Crystal record: La2AgIn3 (Cm)

The starting structure is a guess, made by putting other elements into another crystal's structure, and relaxing or resizing it with learned potentials.

Structure relaxed by r2SCAN in a DFT program. Relaxed separately: the hybrid HSE06.

Computing times, on virtual CPUs of a shared Intel Xeon server
Method | k-points | One run
r2SCAN | 9×9×6 | 2.6 min on 4 CPUs
r2SCAN+SOC | 9×9×6 | 2.7 min on 12 CPUs
HSE06 | 7×7×5 | 3.3 min on 8 CPUs
One run is the wall time to compute the 6-atom cell from scratch, at fixed geometry with those k-points, plus any analysis of its bands, orbitals and charges, which differs between methods.

The plasma energy is the unscreened one, from the bands' slopes on the Fermi surface, which was sampled on a fine grid of its own, and not on the k-mesh. It is not the plasmon's energy, which is shifted by transitions between bands. Among metals that have been measured, Drude fits to optical data mostly come within 10% of such values for simple and noble metals. They are up to about 40% lower for transition metals and their compounds, and lower still for strongly correlated ones. The mean over directions is a root mean square. The resistivity is only the part that phonons cause in a perfect, ordered crystal, by the Boltzmann equation with harmonic phonons and no thermal expansion. In tests, half of 74 compounds measured 1.1 to 2 times r2SCAN's value, or 1.2 to 2.1 times PBEsol's, in part from their defects. A quarter measured more, carbides often several times as much, and a few about a third less than was computed. The mean over directions is the inverse of the mean conductivity, and is near a polycrystal's value. HSE06 tends to make a metal's bands too wide and its moments too large, so a GGA is often nearer to measurement.

The crystal is monoclinic (Cm). Its primitive cell in extended XYZ format, in Å:
6
Lattice="5.7212 -2.487 -0.0271 5.7212 2.487 -0.0271 -5.3748 0 5.8068" pbc="T T T"
Ag 4.886 0 2.524
In 2.746 0 4.73
In 3.432 0 0.102
In 0.162 0 3.446
La 6.019 0 5.739
La 8.334 0 2.433

Property | r2SCAN | HSE06
Formation energy (eV/atom) | −0.612 | −0.610
Volume per atom (Å³) | 27.42 | 27.46
Resistivity from phonons at 300 K (mean over directions), in μΩ cm | 87.1 | n/a
Drude plasma energy (mean over directions), in eV | 2.43 | n/a

It has no band gap in r2SCAN. It has none in HSE06 either.

At 0 K, r2SCAN finds no imaginary vibration in a supercell of 48 atoms.